CuHg2AlTe4 (I-42m)

This crystal was derived from CuHg2GaSe4 (I-42m; itself a constructed crystal) by replacing Ga by Al, then replacing Se by Te.

r2SCAN: meta-GGA DFT (our DFT code), gave the structure
HSE06: hybrid DFT (our DFT code), relaxed for itself
PBEsol: plane-wave DFT (our DFT code), relaxed for itself
r2SCAN+SOC: meta-GGA DFT (our DFT code), relaxed for itself

Computing times, on virtual CPUs of a shared AMD EPYC server
Method | k-points | One run
r2SCAN (our DFT code) | 6×6×6 | 93 s on 1 CPU
r2SCAN (GPAW) | 6×6×6 | not given
PBEsol (our DFT code) | 6×6×6 | 58 s on 1 CPU
r2SCAN+SOC (our DFT code) | 6×6×6 | 1.8 min on 2 CPUs
HLE17 (VASP) | 6×6×6 | not given
HSE06 (our DFT code) | 3×3×3 | 48 s on 2 CPUs
r2SCANh+SOC (our DFT code) | 3×3×3 | 3.2 min on 6 CPUs
One run is the wall time to compute the 8-atom cell from scratch, at fixed geometry with those k-points, plus any analysis of its bands, orbitals and charges, which differs between methods. Semilocal runs correct the energies, forces and stresses of HSE06 (our DFT code) and r2SCANh+SOC (our DFT code) for a coarse k-mesh, and a single run's time leaves them out.

The HSE06 k-mesh is coarse, which can put its gap about 0.1 eV off.

data_CuHg2AlTe4
_symmetry_space_group_name_H-M 'I-42m'
_symmetry_Int_Tables_number 121
_cell_length_a 6.267
_cell_length_b 6.267
_cell_length_c 12.708
_cell_angle_alpha 90
_cell_angle_beta 90
_cell_angle_gamma 90
loop_
_atom_site_label
_atom_site_fract_x
_atom_site_fract_y
_atom_site_fract_z
Cu1 0 0 0
Al1 0 0 0.5
Te1 0.2536 0.2536 0.3889
Hg1 0 0.5 0.25

Al has 4 Te at 2.65 Å; Cu has 4 Te at 2.60 Å; Hg has 4 Te at 2.83 Å.

At 0 K, r2SCAN finds no imaginary vibration at the zone centre.

Band gap (eV): r2SCAN gives 0.44, HSE06 gives 0.97, PBEsol gives 0.07, r2SCAN+SOC gives 0.26
Formation energy (eV/atom): r2SCAN gives −0.304, HSE06 gives −0.389, PBEsol gives −0.211, r2SCAN+SOC gives −0.315
Volume per atom (Å³): r2SCAN gives 31.19, HSE06 gives 31.29, PBEsol gives 30.41, r2SCAN+SOC gives 31.03
Bulk modulus (GPa): PBEsol gives 49
Harmonic-mean electron mass (m_e): r2SCAN gives 0.048, HSE06 gives 0.077
Harmonic-mean hole mass (m_e): r2SCAN gives 0.12, HSE06 gives 0.16
Shear modulus (GPa): PBEsol gives 18

In r2SCAN the gap is direct; the conduction edge is mainly Hg s and Te s.